Relaxed crystal structures

La2WO6 (I41/acd), relaxed in r2SCAN:
{"group": "I4_1/acd", "origin": 2, "cell": {"a": 5.792, "c": 32.271}, "sites": [["La", "16d", 0, 0.25, 0.0384], ["W", "8a", 0, 0.25, 0.375], ["O", "16e", 0.2559, 0, 0.25], ["O", "32g", 0.17, 0.4183, 0.4102]]}

Nd2WO6 (I41/acd), relaxed in r2SCAN:
{"group": "I4_1/acd", "origin": 2, "cell": {"a": 5.685, "c": 31.846}, "sites": [["Nd", "16d", 0, 0.25, 0.0379], ["W", "8a", 0, 0.25, 0.375], ["O", "16e", 0.256, 0, 0.25], ["O", "32g", 0.1734, 0.4204, 0.4109]]}

LaNdWO6 (I41cd), relaxed in r2SCAN:
{"group": "I4_1cd", "cell": {"a": 5.737, "c": 32.07}, "sites": [["La", "8a", 0, 0, 0.1622], ["Nd", "8a", 0, 0, 0.3359], ["W", "8a", 0, 0, 0.0002], ["O", "16b", 0.2517, 0.2561, 0.1235], ["O", "16b", 0.1719, 0.1697, 0.0358], ["O", "16b", 0.1692, 0.8285, 0.9647]]}

La2WO6 (Ccce), relaxed in r2SCAN:
{"group": "Ccce", "origin": 1, "cell": {"a": 5.787, "b": 16.135, "c": 5.796}, "sites": [["La", "8f", 0, 0.3268, 0], ["W", "4a", 0, 0, 0], ["O", "8h", 0.25, 0.25, 0.2559], ["O", "16i", 0.1695, 0.0704, 0.1688]]}
